Relaxed point defects in NdLa3Ni4 (P3m1)

Each is one defect in a periodic cell, named by the atoms that it adds and removes. Nearby atoms may have rearranged, and its site needn't be the most stable one. Unless it was free, the lattice is the bulk crystal's, which may come from another functional.

One interstitial H atom (HLa12Nd4Ni16, net moment 0.2 μB), relaxed in r2SCAN with the lattice free:
33
Lattice="4.0617 7.0351 -0.0001 0 0.0002 14.433 0 -14.0703 -14.4329" pbc="T T T"
Ni 2.025 -10.556 -10.858
Ni 4.058 -7.035 -10.858
La 2.026 -8.209 -8.996
La 4.058 -4.692 -9.02
La 2.019 -5.87 -5.379
La 4.058 -2.337 -5.379
Ni 4.058 -4.692 -3.685
Ni 2.028 -10.555 -3.552
Ni 4.058 -7.038 -3.552
Ni 2.027 -3.52 -3.552
Ni 2.008 -8.199 -3.498
Ni 2.047 -1.164 -3.498
Ni 4.058 -0.002 -3.515
Ni 4.058 2.32 -3.498
La 2.091 -5.828 -1.612
La 4.058 -2.421 -1.612
La 1.964 1.207 -1.612
La 4.058 4.688 -1.639
H 4.058 -4.692 -0.672
Nd 4.058 -4.692 1.685
Nd 2.029 -8.211 1.757
Nd 2.026 -1.176 1.757
Nd 4.058 2.344 1.757
Ni 2.036 -5.86 3.554
Ni 2.03 -3.521 3.575
Ni 4.058 -2.357 3.554
Ni 4.058 -0.002 3.583
Ni 2.019 1.175 3.554
Ni 4.058 4.688 3.583
La 2.029 -1.174 5.437
La 4.058 2.341 5.437
La 2.036 1.165 9.054
La 4.058 4.688 9.07
